Relaxed crystal structures

LaNiPdP2 (P4/nmm), relaxed in r2SCAN:
{"group": "P4/nmm", "origin": 2, "cell": {"a": 4.209, "c": 9.367}, "sites": [["La", "2c", 0.25, 0.25, 0.2608], ["Ni", "2c", 0.25, 0.25, 0.6042], ["Pd", "2a", 0.75, 0.25, 0], ["P", "2b", 0.75, 0.25, 0.5], ["P", "2c", 0.25, 0.25, 0.8529]]}

BaNiP (Cmce), relaxed in r2SCAN:
{"group": "Cmce", "cell": {"a": 9.847, "b": 7.407, "c": 7.395}, "sites": [["Ba", "8d", 0.1889, 0, 0], ["Ni", "8f", 0, 0.1173, 0.3814], ["P", "8f", 0, 0.175, 0.6738]]}

Ba2Ni2GeP (Cmc21), relaxed in r2SCAN:
{"group": "Cmc2_1", "cell": {"a": 9.94, "b": 7.619, "c": 7.541}, "sites": [["Ba", "8b", 0.1883, 0.2386, 0], ["Ni", "4a", 0, 0.1238, 0.3831], ["Ni", "4a", 0, 0.3538, 0.6194], ["Ge", "4a", 0, 0.426, 0.3228], ["P", "4a", 0, 0.0729, 0.6724]]}

Sr2Ni2GeP (Cmc21), relaxed in r2SCAN:
{"group": "Cmc2_1", "cell": {"a": 9.288, "b": 7.528, "c": 7.438}, "sites": [["Sr", "8b", 0.1891, 0.2384, 0], ["Ni", "4a", 0, 0.1228, 0.3824], ["Ni", "4a", 0, 0.3537, 0.6211], ["Ge", "4a", 0, 0.4265, 0.3226], ["P", "4a", 0, 0.072, 0.6736]]}

Ba2Ni2SnP (Cmc21), relaxed in r2SCAN:
{"group": "Cmc2_1", "cell": {"a": 10.126, "b": 8.027, "c": 7.647}, "sites": [["Ba", "8b", 0.1908, 0.2196, 0], ["Ni", "4a", 0, 0.116, 0.3875], ["Ni", "4a", 0, 0.3275, 0.6275], ["Sn", "4a", 0, 0.4315, 0.3217], ["P", "4a", 0, 0.0652, 0.6746]]}

Ba2NiRhP2 (Cmc21), relaxed in r2SCAN:
{"group": "Cmc2_1", "cell": {"a": 9.845, "b": 7.582, "c": 7.586}, "sites": [["Ba", "8b", 0.1865, 0.2495, 0], ["Ni", "4a", 0, 0.1295, 0.3821], ["Rh", "4a", 0, 0.3706, 0.6232], ["P", "4a", 0, 0.4158, 0.3276], ["P", "4a", 0, 0.0688, 0.6737]]}

Sr2Ni2SiP (Cmc21), relaxed in r2SCAN:
{"group": "Cmc2_1", "cell": {"a": 9.296, "b": 7.425, "c": 7.368}, "sites": [["Sr", "8b", 0.1886, 0.2394, 0], ["Ni", "4a", 0, 0.1284, 0.3776], ["Ni", "4a", 0, 0.3641, 0.6178], ["Si", "4a", 0, 0.4259, 0.3229], ["P", "4a", 0, 0.0755, 0.6717]]}

Ba2Ni2GeP (C2/m), relaxed in r2SCAN:
{"group": "C2/m", "cell": {"a": 7.579, "b": 9.934, "c": 7.574, "beta": 91.14}, "sites": [["Ba", "4g", 0, 0.1882, 0], ["Ba", "4h", 0, 0.3096, 0.5], ["Ni", "4i", 0.1119, 0, 0.3876], ["P", "4i", 0.1739, 0, 0.673], ["Ni", "4i", 0.6234, 0, 0.1233], ["Ge", "4i", 0.6755, 0, 0.8237]]}

Ba2Ni2GaP (Cmc21), relaxed in r2SCAN:
{"group": "Cmc2_1", "cell": {"a": 9.916, "b": 7.688, "c": 7.566}, "sites": [["Ba", "8b", 0.1895, 0.2375, 0], ["Ni", "4a", 0, 0.1195, 0.3797], ["Ni", "4a", 0, 0.3501, 0.619], ["Ga", "4a", 0, 0.4265, 0.3217], ["P", "4a", 0, 0.0734, 0.6704]]}

Sr3Ni3GeP2 (Cmc21), relaxed in r2SCAN:
{"group": "Cmc2_1", "cell": {"a": 9.246, "b": 22.32, "c": 7.408}, "sites": [["Sr", "8b", 0.1879, 0.082, 0], ["Sr", "8b", 0.1893, 0.4132, -0.0016], ["Sr", "8b", 0.1893, 0.7475, 0.0039], ["Ni", "4a", 0, 0.0413, 0.3909], ["Ni", "4a", 0, 0.1211, 0.6302], ["Ni", "4a", 0, 0.3729, 0.3795], ["Ni", "4a", 0, 0.4514, 0.6195], ["Ni", "4a", 0, 0.7111, 0.3774], ["Ni", "4a", 0, 0.7876, 0.6105], ["Ge", "4a", 0, 0.1422, 0.3261], ["Ge", "4a", 0, 0.475, 0.3214], ["P", "4a", 0, 0.8084, 0.324], ["P", "4a", 0, 0.0245, 0.6806], ["P", "4a", 0, 0.3566, 0.6724], ["P", "4a", 0, 0.6926, 0.6707]]}

Sr2Ni2GeP (P21), relaxed in r2SCAN:
{"group": "P2_1", "cell": {"a": 6.26, "b": 6.254, "c": 6.299, "beta": 89.17}, "sites": [["Sr", "2a", 0.1287, 0.128, 0.885], ["Sr", "2a", 0.3729, 0.8748, 0.3701], ["Ni", "2a", 0.4134, 0.4095, 0.1431], ["Ni", "2a", 0.1056, 0.5986, 0.6715], ["Ge", "2a", 0.8415, 0.8437, 0.5894], ["P", "2a", 0.6596, 0.1652, 0.0844]]}

Sr2Ni2GeP (Aem2), relaxed in r2SCAN:
{"group": "Aem2", "cell": {"a": 7.517, "b": 9.254, "c": 7.451}, "sites": [["Sr", "8d", 0.243, 0.4397, 0.5], ["Ni", "4c", 0.1225, 0.25, 0.1174], ["Ni", "4c", 0.3547, 0.25, 0.8778], ["Ge", "4c", 0.4261, 0.25, 0.1756], ["P", "4c", 0.0717, 0.25, 0.8262]]}
